Relaxed crystal structures

SiO(O2) (C2/c), relaxed in r2SCAN:
{"group": "C2/c", "cell": {"a": 6.53, "b": 8.776, "c": 5.324, "beta": 122.01}, "sites": [["Si", "4e", 0, 0.0999, 0.25], ["O", "4a", 0, 0, 0], ["O", "8f", 0.247, 0.2039, 0.3819]]}

SiO2 (Immm), relaxed in r2SCAN:
{"group": "Immm", "cell": {"a": 5.26, "b": 12.279, "c": 48.999}, "sites": [["Si", "8l", 0, 0.1313, 0.031], ["Si", "8l", 0, 0.6313, 0.5622], ["Si", "8l", 0, 0.631, 0.6241], ["Si", "8l", 0, 0.131, 0.1556], ["Si", "8l", 0, 0.2485, 0.2135], ["Si", "8l", 0, 0.13, 0.2708], ["O", "4g", 0, 0.175, 0], ["O", "4i", 0, 0, 0.031], ["O", "16o", 0.25, 0.1748, 0.0466], ["O", "4j", 0.5, 0, 0.0623], ["O", "8l", 0, 0.6756, 0.5932], ["O", "4j", 0.5, 0, 0.1237], ["O", "16o", 0.2496, 0.1735, 0.1397], ["O", "4i", 0, 0, 0.1568], ["O", "8l", 0, 0.1774, 0.1862], ["O", "8l", 0, 0.166, 0.2391], ["O", "4i", 0, 0, 0.2726], ["O", "16o", 0.25, 0.3239, 0.2142]]}

Si2O(O2)3 (R-3m), relaxed in r2SCAN:
{"group": "R-3m", "cell": {"a": 5.744, "c": 16.368}, "sites": [["Si", "6c", 0, 0, 0.0974], ["O", "3a", 0, 0, 0], ["O", "18h", 0.8391, 0.1609, 0.122]]}

SiO2 (C2/m), relaxed in r2SCAN:
{"group": "C2/m", "cell": {"a": 12.982, "b": 2.671, "c": 22.695, "beta": 92.61}, "sites": [["Si", "2a", 0, 0, 0], ["Si", "4i", 0.4966, 0, 0.1019], ["Si", "4i", 0.9932, 0, 0.2038], ["Si", "4i", 0.4908, 0, 0.3056], ["Si", "4i", 0.983, 0, 0.4084], ["Si", "4i", 0.6591, 0, 0.4943], ["O", "4i", 0.5685, 0, 0.0365], ["O", "4i", 0.0651, 0, 0.1384], ["O", "4i", 0.562, 0, 0.2402], ["O", "4i", 0.0575, 0, 0.3423], ["O", "4i", 0.5552, 0, 0.4415], ["O", "4i", 0.9281, 0, 0.0654], ["O", "4i", 0.4248, 0, 0.1673], ["O", "4i", 0.9216, 0, 0.2691], ["O", "4i", 0.418, 0, 0.3711], ["O", "4i", 0.8954, 0, 0.4655], ["O", "4i", 0.2215, 0, 0.4597]]}

SiO2 (C2/m), relaxed in r2SCAN:
{"group": "C2/m", "cell": {"a": 12.971, "b": 2.672, "c": 41.209, "beta": 93.03}, "sites": [["Si", "2a", 0, 0, 0], ["Si", "4i", 0.498, 0, 0.0561], ["Si", "4i", 0.996, 0, 0.1123], ["Si", "4i", 0.4941, 0, 0.1684], ["Si", "4i", 0.9923, 0, 0.2245], ["Si", "4i", 0.4906, 0, 0.2807], ["Si", "4i", 0.9888, 0, 0.3368], ["Si", "4i", 0.4879, 0, 0.3929], ["Si", "4i", 0.9817, 0, 0.4496], ["Si", "4i", 0.659, 0, 0.4968], ["O", "4i", 0.569, 0, 0.0201], ["O", "4i", 0.067, 0, 0.0762], ["O", "4i", 0.5651, 0, 0.1324], ["O", "4i", 0.0632, 0, 0.1885], ["O", "4i", 0.5614, 0, 0.2446], ["O", "4i", 0.0596, 0, 0.3007], ["O", "4i", 0.5582, 0, 0.3568], ["O", "4i", 0.0552, 0, 0.4131], ["O", "4i", 0.5545, 0, 0.4677], ["O", "4i", 0.929, 0, 0.036], ["O", "4i", 0.427, 0, 0.0922], ["O", "4i", 0.9251, 0, 0.1483], ["O", "4i", 0.4232, 0, 0.2044], ["O", "4i", 0.9214, 0, 0.2606], ["O", "4i", 0.4197, 0, 0.3167], ["O", "4i", 0.9181, 0, 0.3728], ["O", "4i", 0.4161, 0, 0.429], ["O", "4i", 0.895, 0, 0.4811], ["O", "4i", 0.221, 0, 0.4778]]}
